Relaxed point defects in Cs2GeSe2Te (C2/m)

Each is one defect in a periodic cell, named by the atoms that it adds and removes. Nearby atoms may have rearranged, and its site needn't be the most stable one. Unless it was free, the lattice is the bulk crystal's, which may come from another functional.

One interstitial Ge atom (Cs16Ge9Se16Te8, charge +3, atomic moments summing to 0.6 μB), loosely relaxed in r2SCAN+rVV10:
49
Lattice="-5.3415 -7.5927 8.7808 5.3415 -7.5927 -8.7808 14.0268 0 0.0812" pbc="T T T"
Ge 6.048 -7.427 -7.22
Cs 15.975 -7.68 -6.965
Se 8.503 -7.271 -6.966
Cs 11.782 -7.969 -5.29
Se 4.972 -7.532 -5.197
Se 7.532 -3.854 -3.564
Se 14.727 -7.514 -3.507
Cs 7.957 -7.526 -3.366
Cs 14.499 -3.78 -3.417
Se 7.593 -11.436 -3.282
Cs 14.927 -11.356 -3.219
Se 11.071 -7.442 -1.952
Se 3.898 -3.849 -1.989
Ge 13.349 -7.433 -1.654
Ge 6.168 -3.853 -1.739
Cs 10.828 -11.282 -1.608
Cs 3.594 -7.456 -1.56
Cs 10.502 -3.749 -1.472
Ge 6.631 -11.321 -1.244
Se 4.341 -11.966 -0.962
Te 7.473 -14.055 0.012
Te 14.026 -13.098 0.018
Te 7.033 -9.021 0.03
Te 6.927 -5.738 0.043
Te 13.97 -5.439 -0.004
Te 7.012 -1.952 0.033
Te 0.068 -1.835 -0.019
Te 13.974 -9.353 0.06
Ge 5.019 -13.367 0.988
Ge 7.724 -11.434 1.204
Cs 10.417 -7.573 1.602
Ge 0.623 -7.349 1.622
Cs 3.463 -3.586 1.563
Ge 7.774 -3.874 1.819
Se 9.891 -11.386 1.861
Cs 2.783 -10.66 1.927
Se 2.908 -7.147 1.921
Se 10.041 -3.845 2.05
Se 5.984 -11.844 2.787
Cs -0.952 -11.382 3.285
Cs 6.082 -7.521 3.45
Cs -0.696 -3.782 3.379
Se -0.671 -7.505 3.522
Se 6.434 -3.926 3.671
Se 9.141 -7.545 5.214
Cs 2.38 -7.684 5.301
Cs -1.874 -7.896 6.916
Se 5.604 -7.547 6.989
Ge 7.901 -7.514 7.153

One interstitial Ge atom (Cs16Ge9Se16Te8, charge +1, atomic moments summing to 0.6 μB), relaxed in r2SCAN+rVV10:
49
Lattice="-5.3415 -7.5927 8.7808 5.3415 -7.5927 -8.7808 14.0268 0 0.0812" pbc="T T T"
Cs 15.66 -7.532 -7.228
Ge 5.851 -7.777 -7.117
Se 8.128 -7.896 -6.838
Se 4.531 -7.744 -5.232
Cs 10.324 -6.029 -5.131
Ge 12.48 -8.744 -4.863
Se 14.689 -8.232 -3.754
Se 7.71 -3.91 -3.529
Se 7.725 -11.615 -3.419
Cs 7.518 -7.919 -3.339
Cs 14.955 -3.704 -3.271
Cs 15.048 -11.769 -3.21
Se 11.213 -8.392 -2.714
Se 4.129 -11.299 -1.946
Se 4.125 -3.757 -1.919
Ge 13.411 -7.962 -1.69
Cs 3.505 -7.493 -1.671
Ge 6.407 -3.762 -1.617
Ge 6.391 -11.429 -1.547
Cs 10.621 -3.627 -1.497
Cs 10.656 -11.702 -1.403
Te 13.782 -5.711 -0.199
Te 0.022 -9.844 0.023
Te 7.058 -9.365 0.03
Te 13.867 -2.102 0.02
Te 13.968 -13.398 0.066
Te 7.13 -5.698 0.091
Te 6.99 -1.777 0.108
Te 6.918 -13.27 0.318
Cs 3.491 -10.838 1.512
Cs 10.446 -7.656 1.475
Ge 0.55 -7.623 1.497
Cs 3.546 -3.787 1.634
Ge 7.901 -3.722 1.652
Ge 7.778 -11.197 1.807
Se 2.846 -7.344 1.86
Se 10.058 -11.352 2.044
Se 10.152 -3.735 2.023
Cs -0.591 -3.946 3.303
Cs -0.7 -11.509 3.356
Cs 6.147 -7.279 3.358
Se -0.711 -7.669 3.454
Se 6.587 -10.714 3.729
Se 6.684 -3.629 3.722
Se 9.254 -7.704 5.242
Cs 2.302 -7.7 5.404
Se 5.615 -7.659 6.793
Ge 7.904 -7.715 7.113
Cs -1.789 -7.542 7.229

Se in place of one Cs atom (Cs15Ge8Se17Te8, charge +1), loosely relaxed in r2SCAN+rVV10:
48
Lattice="-5.3415 -7.5927 8.7808 5.3415 -7.5927 -8.7808 14.0268 0 0.0812" pbc="T T T"
Ge 5.992 -7.609 -7.13
Cs 15.603 -7.461 -7.081
Se 8.277 -7.642 -6.893
Se 4.697 -7.59 -5.223
Se 11.526 -8.708 -4.927
Se 7.681 -11.343 -3.511
Se 15.226 -7.671 -3.526
Cs 7.918 -7.555 -3.415
Se 7.602 -3.74 -3.336
Cs 14.896 -11.414 -3.193
Cs 14.803 -3.806 -3.237
Se 11.465 -8.157 -2.651
Se 4.093 -11.333 -1.925
Ge 13.754 -7.756 -1.821
Se 3.978 -3.747 -1.829
Ge 6.378 -11.351 -1.601
Cs 3.973 -7.569 -1.502
Ge 6.242 -3.69 -1.485
Cs 10.625 -3.566 -1.539
Cs 10.525 -11.574 -1.364
Te 13.656 -5.748 -0.119
Te 7.121 -9.356 0.025
Te 13.9 -1.952 0.034
Te 6.963 -13.274 0.14
Te 13.942 -13.243 0.062
Te 13.931 -9.599 0.062
Te 6.884 -1.673 0.192
Te 6.984 -5.638 0.281
Cs 3.436 -11.542 1.628
Ge 0.516 -7.575 1.622
Cs 10.304 -7.548 1.656
Cs 3.286 -3.703 1.666
Ge 7.822 -3.602 1.681
Ge 7.714 -11.32 1.792
Se 2.795 -7.459 1.882
Se 10.001 -11.259 2.095
Se 10.061 -3.661 2.065
Cs -0.698 -3.725 3.349
Cs -0.742 -11.429 3.417
Cs 6.016 -7.788 3.389
Se -0.776 -7.565 3.522
Se 6.387 -11.351 3.667
Se 6.394 -3.5 3.688
Se 9.111 -7.534 5.223
Cs 2.255 -7.508 5.49
Se 5.55 -7.547 6.888
Cs -1.898 -7.549 7.137
Ge 7.846 -7.571 7.157

Se in place of one Cs atom (Cs15Ge8Se17Te8, charge -1), relaxed in r2SCAN+rVV10:
48
Lattice="-5.3415 -7.5927 8.7808 5.3415 -7.5927 -8.7808 14.0268 0 0.0812" pbc="T T T"
Ge 5.988 -7.545 -7.169
Cs 15.487 -7.552 -7.027
Se 8.274 -7.55 -6.973
Se 4.713 -7.584 -5.247
Se 11.607 -9.276 -3.938
Se 7.555 -11.52 -3.541
Cs 8.117 -7.743 -3.512
Se 7.599 -3.74 -3.548
Se 15.118 -7.413 -3.381
Cs 14.694 -11.18 -3.315
Cs 14.736 -3.752 -3.239
Se 11.367 -7.309 -2.216
Se 3.985 -11.335 -1.899
Se 4 -3.797 -1.937
Ge 13.624 -7.457 -1.656
Ge 6.278 -11.425 -1.619
Ge 6.292 -3.744 -1.643
Cs 10.595 -3.702 -1.592
Cs 3.922 -7.558 -1.48
Cs 10.488 -11.552 -1.442
Te 7.124 -9.417 -0.061
Te 7.132 -5.746 -0.079
Te 13.911 -13.183 0.006
Te 13.915 -1.901 0.021
Te 13.943 -9.488 0.058
Te 0.012 -5.558 0.093
Te 6.832 -1.807 0.117
Te 6.865 -13.308 0.177
Cs 10.475 -7.571 1.452
Cs 3.363 -3.643 1.629
Cs 3.391 -11.462 1.652
Ge 0.647 -7.588 1.698
Ge 7.696 -3.796 1.654
Ge 7.674 -11.308 1.764
Se 2.931 -7.631 2.012
Se 9.981 -3.735 1.967
Se 9.965 -11.324 2.066
Cs -0.787 -11.434 3.333
Cs 6.188 -7.563 3.301
Cs -0.837 -3.75 3.369
Se 6.357 -11.149 3.631
Se -0.712 -7.617 3.569
Se 6.332 -3.985 3.553
Se 9.199 -7.511 5.223
Cs 2.322 -7.608 5.527
Se 5.583 -7.598 6.855
Cs -1.833 -7.54 7.096
Ge 7.879 -7.547 7.116

Se in place of one Cs atom (Cs15Ge8Se17Te8, charge -3), relaxed in r2SCAN+rVV10:
48
Lattice="-5.3415 -7.5927 8.7808 5.3415 -7.5927 -8.7808 14.0268 0 0.0812" pbc="T T T"
Ge 5.96 -7.575 -7.172
Cs 15.348 -7.581 -6.984
Se 8.251 -7.572 -6.873
Se 11.567 -7.569 -5.834
Se 4.624 -7.61 -5.283
Se 7.634 -11.451 -3.475
Se 7.626 -3.755 -3.475
Cs 7.856 -7.598 -3.428
Se 11.444 -7.577 -3.422
Se 15.154 -7.573 -3.373
Cs 14.824 -11.212 -3.235
Cs 14.814 -3.929 -3.222
Se 4.041 -11.35 -1.87
Ge 13.372 -7.641 -1.848
Se 4.038 -3.892 -1.837
Ge 6.343 -11.456 -1.533
Cs 10.674 -11.31 -1.524
Ge 6.341 -3.759 -1.534
Cs 10.674 -3.832 -1.533
Cs 3.785 -7.612 -1.263
Te 13.926 -13.183 -0.038
Te 7.147 -9.42 0.043
Te 7.165 -5.775 0.049
Te 13.932 -1.966 -0.019
Te 0.041 -5.501 0.209
Te 6.712 -13.346 0.338
Te 0.107 -9.798 0.292
Te 6.729 -1.846 0.297
Cs 10.616 -7.6 1.432
Cs 3.433 -11.452 1.741
Ge 0.599 -7.62 1.663
Cs 3.405 -3.72 1.745
Ge 7.653 -11.345 1.847
Ge 7.665 -3.828 1.833
Se 9.966 -11.401 2.019
Se 9.978 -3.76 2.011
Se 2.892 -7.559 2.18
Cs 6.145 -7.586 3.351
Cs -0.782 -3.759 3.41
Cs -0.827 -11.489 3.457
Se -0.724 -7.596 3.63
Se 6.415 -4.036 3.741
Se 6.413 -11.122 3.762
Se 9.191 -7.592 5.221
Cs 2.231 -7.591 5.658
Se 5.561 -7.577 6.903
Ge 7.878 -7.581 7.135
Cs -1.875 -7.599 7.152

Se in place of one Cs atom (Cs15Ge8Se17Te8, charge -2, atomic moments summing to 0.6 μB), loosely relaxed in r2SCAN+rVV10:
48
Lattice="-5.3415 -7.5927 8.7808 5.3415 -7.5927 -8.7808 14.0268 0 0.0812" pbc="T T T"
Ge 5.983 -7.593 -7.157
Cs 15.439 -7.588 -7.006
Se 8.263 -7.587 -6.876
Se 11.88 -7.564 -5.559
Se 4.687 -7.604 -5.248
Se 7.604 -11.49 -3.452
Se 7.598 -3.727 -3.454
Cs 7.957 -7.605 -3.429
Se 15.338 -7.587 -3.411
Cs 14.826 -11.276 -3.249
Se 11.574 -7.523 -3.191
Cs 14.808 -3.889 -3.244
Se 4.023 -11.38 -1.868
Se 4.019 -3.843 -1.854
Ge 13.648 -7.6 -1.844
Ge 6.316 -11.481 -1.507
Cs 10.607 -11.414 -1.516
Cs 10.607 -3.753 -1.53
Ge 6.313 -3.737 -1.513
Cs 3.972 -7.602 -1.355
Te 13.948 -13.219 0.003
Te 7.133 -9.439 0.041
Te 13.937 -1.968 0.012
Te 13.867 -9.676 0.124
Te 7.141 -5.756 0.054
Te 13.834 -5.558 0.094
Te 6.753 -1.834 0.33
Te 6.73 -13.364 0.385
Ge 0.484 -7.61 1.588
Cs 10.403 -7.601 1.594
Cs 3.402 -11.45 1.73
Cs 3.409 -3.727 1.736
Ge 7.652 -11.35 1.867
Ge 7.668 -3.826 1.857
Se 9.965 -11.402 2.038
Se 2.78 -7.579 2.019
Se 9.979 -3.773 2.028
Cs 6.053 -7.583 3.338
Cs -0.79 -11.453 3.396
Cs -0.765 -3.773 3.379
Se -0.765 -7.602 3.572
Se 6.395 -11.088 3.768
Se 6.41 -4.064 3.76
Se 9.165 -7.594 5.239
Cs 2.223 -7.599 5.595
Se 5.558 -7.586 6.909
Ge 7.864 -7.592 7.149
Cs -1.878 -7.595 7.165

Se in place of one Ge atom (Cs16Ge7Se17Te8, charge +1, atomic moments summing to 0.6 μB), relaxed in r2SCAN+rVV10:
48
Lattice="-5.3415 -7.5927 8.7808 5.3415 -7.5927 -8.7808 14.0268 0 0.0812" pbc="T T T"
Se 6.053 -7.593 -7.13
Cs 15.695 -7.611 -7.128
Se 8.349 -7.57 -6.792
Cs 11.658 -7.588 -5.381
Se 4.792 -7.611 -5.187
Se 7.604 -11.385 -3.544
Se 14.7 -7.576 -3.54
Se 7.602 -3.827 -3.544
Cs 14.808 -11.369 -3.328
Cs 14.807 -3.787 -3.338
Cs 7.839 -7.6 -3.226
Se 3.999 -11.37 -1.942
Se 11.087 -7.578 -1.887
Se 3.999 -3.814 -1.942
Ge 13.37 -7.579 -1.66
Ge 6.286 -11.384 -1.649
Cs 10.588 -11.389 -1.582
Ge 6.285 -3.816 -1.647
Cs 10.583 -3.801 -1.575
Cs 3.611 -7.587 -1.494
Te 13.977 -13.102 0.037
Te 0.061 -9.515 -0.027
Te 6.974 -9.439 0.046
Te 0.09 -5.637 -0.049
Te 6.965 -1.857 0.042
Te 6.956 -13.339 0.051
Te 6.972 -5.755 0.062
Te 13.994 -2.114 0.07
Cs 3.434 -11.317 1.623
Cs 10.352 -7.615 1.644
Cs 3.447 -3.827 1.624
Ge 7.698 -11.393 1.719
Ge 0.715 -7.581 1.726
Ge 7.703 -3.798 1.725
Se 9.993 -11.415 1.962
Se 2.992 -7.565 2.027
Se 9.998 -3.805 1.971
Cs -0.786 -11.33 3.347
Cs 6.274 -7.592 3.424
Cs -0.784 -3.893 3.351
Se 6.396 -11.394 3.623
Se -0.662 -7.6 3.558
Se 6.401 -3.779 3.629
Se 9.317 -7.593 5.332
Cs 2.422 -7.6 5.519
Se 5.689 -7.609 6.929
Cs -1.674 -7.59 7.15
Ge 7.975 -7.608 7.209

Te in place of one Cs atom (Cs15Ge8Se16Te9, charge +1), loosely relaxed in r2SCAN+rVV10:
48
Lattice="-5.3415 -7.5927 8.7808 5.3415 -7.5927 -8.7808 14.0268 0 0.0812" pbc="T T T"
Cs 15.785 -7.63 -7.17
Ge 6.067 -7.591 -7.118
Se 8.357 -7.584 -6.892
Se 11.86 -10.497 -5.179
Se 4.755 -7.604 -5.22
Te 12.09 -7.492 -5.198
Se 11.848 -4.725 -5.148
Se 14.113 -7.569 -3.648
Se 7.655 -11.332 -3.468
Se 7.652 -3.893 -3.538
Cs 7.89 -7.612 -3.409
Cs 14.81 -11.489 -3.274
Cs 14.827 -3.693 -3.256
Se 4.035 -3.844 -1.963
Se 4.017 -11.374 -1.948
Cs 3.643 -7.606 -1.66
Ge 6.324 -3.8 -1.657
Ge 6.3 -11.414 -1.605
Se 10.794 -7.574 -1.602
Cs 10.628 -11.359 -1.485
Cs 10.581 -3.799 -1.476
Ge 13.041 -7.579 -1.443
Te 14.11 -9.54 -0.061
Te 0.094 -5.636 -0.128
Te 7.016 -1.761 -0.11
Te 6.965 -13.462 -0.049
Te 13.991 -13.237 0.057
Te 13.981 -1.949 0.069
Te 6.978 -5.627 0.221
Te 6.928 -9.568 0.302
Cs 3.493 -11.516 1.635
Ge 0.75 -7.595 1.593
Cs 3.526 -3.645 1.624
Ge 7.765 -11.673 1.681
Ge 7.762 -3.527 1.688
Se 3.029 -7.606 1.884
Cs 10.25 -7.616 1.855
Se 10.023 -11.513 2.054
Se 10.025 -3.739 2.05
Cs -0.696 -11.421 3.296
Cs -0.683 -3.795 3.313
Se -0.613 -7.608 3.443
Cs 6.145 -7.382 3.42
Se 9.198 -7.598 5.257
Cs 2.39 -7.606 5.382
Se 5.633 -7.586 6.868
Cs -1.786 -7.614 7.122
Ge 7.917 -7.595 7.19

Te in place of one Cs atom (Cs15Ge8Se16Te9, charge +3), relaxed in r2SCAN+rVV10:
48
Lattice="-5.3415 -7.5927 8.7808 5.3415 -7.5927 -8.7808 14.0268 0 0.0812" pbc="T T T"
Cs 15.958 -7.6 -7.234
Ge 6.188 -7.587 -6.969
Se 8.482 -7.539 -6.611
Te 12.075 -7.656 -5.189
Se 4.757 -7.592 -5.159
Se 11.878 -4.775 -5.094
Se 11.885 -10.487 -5.037
Se 14.437 -7.654 -3.961
Se 7.631 -11.218 -3.436
Se 7.603 -3.843 -3.362
Cs 14.89 -11.659 -3.266
Cs 14.883 -3.616 -3.284
Cs 7.574 -7.532 -3.111
Se 11.115 -7.607 -2.77
Se 4.003 -11.363 -1.872
Ge 13.335 -7.623 -1.813
Se 3.987 -3.783 -1.811
Cs 3.601 -7.587 -1.715
Ge 6.28 -11.382 -1.582
Cs 10.569 -11.54 -1.485
Ge 6.256 -3.753 -1.501
Cs 10.582 -3.605 -1.467
Te 13.883 -9.585 -0.256
Te 13.808 -5.64 -0.255
Te 7.055 -13.444 -0.077
Te 7.091 -1.698 0.023
Te 0.119 -13.28 0.066
Te 0.129 -1.921 0.072
Te 6.87 -9.595 0.385
Te 6.847 -5.584 0.423
Ge 0.557 -7.592 1.458
Cs 10.171 -7.605 1.635
Ge 7.778 -11.705 1.724
Cs 3.471 -11.481 1.725
Se 2.823 -7.571 1.728
Cs 3.463 -3.639 1.779
Ge 7.795 -3.507 1.763
Se 10.032 -11.483 2.054
Se 10.046 -3.744 2.084
Se -0.791 -7.6 3.292
Cs -0.71 -11.4 3.4
Cs -0.698 -3.786 3.373
Cs 6.035 -7.644 3.504
Cs 2.258 -7.563 5.319
Se 9.259 -7.635 5.264
Se 5.729 -7.574 6.921
Ge 8.022 -7.609 7.217
Cs -1.778 -7.589 7.323

Te in place of one Cs atom (Cs15Ge8Se16Te9, charge -1), loosely relaxed in r2SCAN+rVV10:
48
Lattice="-5.3415 -7.5927 8.7808 5.3415 -7.5927 -8.7808 14.0268 0 0.0812" pbc="T T T"
Cs 15.87 -7.597 -7.245
Ge 6.043 -7.578 -7.125
Se 8.328 -7.551 -6.899
Te 12.354 -7.597 -5.645
Se 4.75 -7.588 -5.205
Se 14.176 -7.654 -3.758
Se 7.603 -11.481 -3.509
Se 7.604 -3.71 -3.511
Cs 7.914 -7.576 -3.447
Cs 14.81 -11.485 -3.279
Cs 14.807 -3.74 -3.29
Se 4.004 -11.372 -1.949
Se 4.008 -3.793 -1.928
Se 10.836 -7.611 -1.682
Ge 6.306 -11.479 -1.569
Cs 3.634 -7.579 -1.639
Ge 13.093 -7.611 -1.586
Ge 6.314 -3.711 -1.565
Cs 10.572 -11.362 -1.53
Cs 10.573 -3.848 -1.523
Te 0.085 -9.547 -0.142
Te 14.091 -5.644 -0.09
Te 7.031 -9.439 0.017
Te 7.043 -5.749 0.025
Te 13.941 -13.229 0.062
Te 13.975 -1.959 0.087
Te 6.897 -13.384 0.304
Te 6.909 -1.806 0.293
Ge 0.713 -7.579 1.566
Cs 3.536 -11.446 1.675
Cs 3.54 -3.664 1.694
Ge 7.691 -11.337 1.808
Cs 10.242 -7.603 1.797
Ge 7.7 -3.849 1.811
Se 2.983 -7.56 1.917
Se 10.004 -11.385 2.028
Se 10.012 -3.813 2.039
Cs -0.733 -11.37 3.328
Cs 6.213 -7.594 3.324
Cs -0.724 -3.802 3.318
Se -0.645 -7.582 3.429
Se 6.437 -11.125 3.731
Se 6.445 -4.063 3.733
Se 9.303 -7.615 5.309
Cs 2.379 -7.594 5.525
Se 5.666 -7.623 6.818
Cs -1.695 -7.579 7.166
Ge 7.941 -7.61 7.171

Te in place of one Cs atom (Cs15Ge8Se16Te9, charge -3), loosely relaxed in r2SCAN+rVV10:
48
Lattice="-5.3415 -7.5927 8.7808 5.3415 -7.5927 -8.7808 14.0268 0 0.0812" pbc="T T T"
Ge 6.063 -7.584 -7.128
Cs 15.582 -7.6 -7.045
Se 8.367 -7.571 -6.894
Te 11.903 -7.594 -6.043
Se 4.739 -7.597 -5.225
Se 7.613 -11.329 -3.667
Se 7.613 -3.849 -3.674
Cs 8.046 -7.587 -3.436
Cs 14.749 -11.298 -3.254
Se 14.859 -7.607 -3.277
Cs 14.748 -3.896 -3.241
Se 4.017 -11.271 -2.011
Se 4.019 -3.899 -2
Se 11.147 -7.618 -1.82
Ge 6.359 -11.45 -1.658
Ge 6.365 -3.731 -1.659
Cs 10.515 -11.354 -1.544
Cs 3.855 -7.589 -1.494
Ge 13.414 -7.61 -1.51
Cs 10.518 -3.859 -1.549
Te 13.953 -13.213 0.007
Te 7.092 -9.41 0.049
Te 7.098 -5.781 0.045
Te 13.961 -1.971 0.033
Te -0.001 -5.631 0.124
Te 6.715 -13.481 0.214
Te 0.015 -9.574 0.15
Te 6.721 -1.707 0.237
Cs 3.51 -11.468 1.599
Cs 3.51 -3.682 1.611
Ge 7.594 -11.416 1.746
Cs 10.344 -7.604 1.714
Ge 7.596 -3.784 1.748
Ge 0.684 -7.591 1.781
Se 9.922 -11.472 2.026
Se 9.925 -3.731 2.022
Se 2.97 -7.578 2.072
Cs 6.222 -7.613 3.344
Cs -0.799 -3.73 3.34
Cs -0.804 -11.475 3.351
Se 6.376 -11.206 3.71
Se -0.669 -7.591 3.66
Se 6.376 -4.022 3.708
Se 9.236 -7.608 5.271
Cs 2.362 -7.597 5.603
Se 5.618 -7.604 6.907
Cs -1.804 -7.582 7.154
Ge 7.917 -7.603 7.176

Te in place of one Cs atom (Cs15Ge8Se16Te9, charge +2, atomic moments summing to 0.6 μB), loosely relaxed in r2SCAN+rVV10:
48
Lattice="-5.3415 -7.5927 8.7808 5.3415 -7.5927 -8.7808 14.0268 0 0.0812" pbc="T T T"
Cs 15.858 -7.592 -7.235
Ge 6.066 -7.589 -7.037
Se 8.346 -7.572 -6.705
Se 4.695 -7.592 -5.18
Te 12.17 -7.62 -5.202
Se 11.904 -10.447 -5.115
Se 11.907 -4.746 -5.118
Se 14.34 -7.618 -3.82
Se 7.624 -11.277 -3.449
Se 7.616 -3.881 -3.434
Cs 14.87 -11.581 -3.264
Cs 14.872 -3.626 -3.272
Cs 7.669 -7.574 -3.228
Se 10.977 -7.611 -2.214
Se 4.005 -11.363 -1.88
Se 4 -3.8 -1.862
Cs 3.579 -7.58 -1.675
Ge 13.217 -7.605 -1.651
Ge 6.286 -11.396 -1.579
Ge 6.279 -3.776 -1.562
Cs 10.607 -11.473 -1.511
Cs 10.611 -3.732 -1.509
Te 13.989 -9.56 -0.136
Te 13.976 -5.635 -0.149
Te 7.016 -13.449 -0.05
Te 0.004 -13.251 0.022
Te 0.011 -1.943 0.033
Te 7.044 -1.724 -0.049
Te 6.904 -9.575 0.329
Te 6.893 -5.606 0.345
Ge 0.657 -7.588 1.543
Cs 10.285 -7.6 1.54
Ge 7.785 -11.675 1.712
Cs 3.507 -11.531 1.714
Cs 3.489 -3.627 1.722
Ge 7.795 -3.511 1.708
Se 2.929 -7.584 1.831
Se 10.044 -11.462 2.034
Se 10.048 -3.734 2.042
Cs -0.708 -11.408 3.366
Se -0.719 -7.589 3.37
Cs -0.709 -3.771 3.36
Cs 6.122 -7.633 3.457
Se 9.235 -7.602 5.26
Cs 2.319 -7.569 5.363
Se 5.674 -7.605 6.876
Ge 7.963 -7.603 7.196
Cs -1.815 -7.591 7.28

Te in place of one Cs atom (Cs15Ge8Se16Te9, charge -2, atomic moments summing to 0.6 μB), loosely relaxed in r2SCAN+rVV10:
48
Lattice="-5.3415 -7.5927 8.7808 5.3415 -7.5927 -8.7808 14.0268 0 0.0812" pbc="T T T"
Cs 15.856 -7.601 -7.209
Ge 6.046 -7.575 -7.123
Se 8.333 -7.547 -6.925
Te 12.283 -7.6 -5.757
Se 4.768 -7.59 -5.194
Se 14.093 -7.613 -3.788
Se 7.613 -11.445 -3.528
Cs 7.991 -7.581 -3.455
Se 7.613 -3.744 -3.529
Cs 14.763 -11.389 -3.269
Cs 14.761 -3.793 -3.266
Se 3.994 -11.359 -1.966
Se 3.998 -3.838 -1.935
Ge 6.305 -11.473 -1.585
Cs 3.548 -7.599 -1.589
Se 10.885 -7.63 -1.599
Ge 6.313 -3.725 -1.581
Cs 10.578 -11.329 -1.509
Ge 13.177 -7.621 -1.516
Cs 10.584 -3.909 -1.515
Te 0.113 -9.669 0.025
Te 7.029 -9.434 0.024
Te 7.054 -5.76 0.027
Te 0.083 -5.549 -0.022
Te 13.929 -13.224 0.055
Te 13.963 -1.958 0.09
Te 6.863 -13.407 0.283
Te 6.878 -1.788 0.272
Cs 3.494 -11.399 1.646
Ge 0.714 -7.59 1.586
Cs 3.493 -3.721 1.668
Ge 7.657 -11.356 1.795
Ge 7.672 -3.834 1.793
Cs 10.29 -7.602 1.851
Se 9.972 -11.415 2.043
Se 3.004 -7.561 1.988
Se 9.986 -3.784 2.042
Cs 6.212 -7.598 3.328
Cs -0.735 -3.822 3.331
Cs -0.755 -11.378 3.353
Se -0.609 -7.589 3.51
Se 6.402 -11.146 3.721
Se 6.412 -4.051 3.716
Se 9.276 -7.604 5.314
Cs 2.374 -7.595 5.522
Se 5.641 -7.631 6.835
Cs -1.704 -7.587 7.131
Ge 7.919 -7.61 7.183

Te in place of one Ge atom (Cs16Ge7Se16Te9, charge +2), loosely relaxed in r2SCAN+rVV10:
48
Lattice="-5.3415 -7.5927 8.7808 5.3415 -7.5927 -8.7808 14.0268 0 0.0812" pbc="T T T"
Te 6.012 -7.61 -7.217
Cs 15.574 -7.614 -7.076
Se 8.433 -7.562 -6.837
Cs 11.674 -7.595 -5.401
Se 4.683 -7.613 -5.161
Se 7.576 -11.387 -3.55
Se 7.576 -3.825 -3.553
Se 14.707 -7.564 -3.55
Cs 14.841 -3.819 -3.362
Cs 14.84 -11.311 -3.344
Cs 7.805 -7.6 -3.243
Se 3.989 -11.369 -1.906
Se 11.061 -7.574 -1.938
Se 3.991 -3.797 -1.915
Ge 13.335 -7.575 -1.712
Ge 6.279 -11.382 -1.641
Cs 10.548 -11.345 -1.603
Ge 6.279 -3.814 -1.644
Cs 10.546 -3.846 -1.595
Cs 3.626 -7.58 -1.493
Te 0.049 -9.495 -0.063
Te 0.088 -5.637 -0.088
Te 6.981 -9.433 0.045
Te 6.986 -1.861 0.041
Te 6.966 -13.338 0.052
Te 13.995 -12.959 0.08
Te 6.969 -5.762 0.059
Te 0.005 -2.306 0.052
Cs 10.352 -7.627 1.58
Cs 3.49 -3.845 1.649
Ge 7.712 -11.385 1.714
Cs 3.473 -11.29 1.652
Ge 0.702 -7.581 1.744
Ge 7.713 -3.812 1.72
Se 10.007 -11.41 1.945
Se 2.97 -7.553 2.018
Se 10.007 -3.834 1.956
Cs -0.817 -11.295 3.386
Cs 6.287 -7.589 3.42
Cs -0.82 -3.937 3.4
Se 6.43 -11.374 3.631
Se -0.685 -7.598 3.555
Se 6.434 -3.798 3.641
Se 9.376 -7.591 5.426
Cs 2.416 -7.601 5.51
Se 5.696 -7.621 7.012
Cs -1.533 -7.586 7.143
Ge 7.953 -7.598 7.191

Te in place of one Ge atom (Cs16Ge7Se16Te9, charge +1, atomic moments summing to 0.6 μB), relaxed in r2SCAN+rVV10:
48
Lattice="-5.3415 -7.5927 8.7808 5.3415 -7.5927 -8.7808 14.0268 0 0.0812" pbc="T T T"
Te 5.997 -7.59 -7.125
Cs 15.656 -7.606 -7.137
Se 8.444 -7.576 -6.746
Cs 11.709 -7.593 -5.394
Se 4.669 -7.61 -5.036
Se 7.583 -11.378 -3.55
Se 7.591 -3.831 -3.553
Se 14.719 -7.578 -3.517
Cs 14.828 -11.337 -3.346
Cs 14.827 -3.811 -3.35
Cs 7.824 -7.601 -3.213
Se 3.992 -11.378 -1.919
Se 11.084 -7.589 -1.927
Se 3.998 -3.801 -1.925
Ge 13.363 -7.588 -1.658
Ge 6.28 -11.382 -1.645
Cs 10.572 -11.381 -1.601
Ge 6.287 -3.815 -1.649
Cs 10.576 -3.814 -1.594
Cs 3.599 -7.585 -1.462
Te 6.969 -13.34 0.042
Te 13.943 -12.995 -0.021
Te 0.041 -9.524 -0.02
Te 6.978 -9.438 0.047
Te 0.045 -5.644 -0.032
Te 13.966 -2.202 0.02
Te 6.981 -1.856 0.031
Te 6.973 -5.755 0.06
Cs 3.44 -11.304 1.633
Cs 10.39 -7.609 1.612
Cs 3.448 -3.852 1.631
Ge 7.709 -11.393 1.712
Ge 0.717 -7.586 1.723
Ge 7.712 -3.798 1.714
Se 10.003 -11.409 1.947
Se 2.991 -7.575 2.035
Se 10.006 -3.803 1.952
Cs -0.802 -11.304 3.364
Cs 6.298 -7.594 3.415
Cs -0.806 -3.916 3.371
Se 6.415 -11.396 3.621
Se -0.642 -7.602 3.571
Se 6.418 -3.782 3.624
Se 9.345 -7.59 5.331
Cs 2.431 -7.598 5.515
Se 5.698 -7.609 6.911
Cs -1.64 -7.587 7.164
Ge 7.983 -7.594 7.188
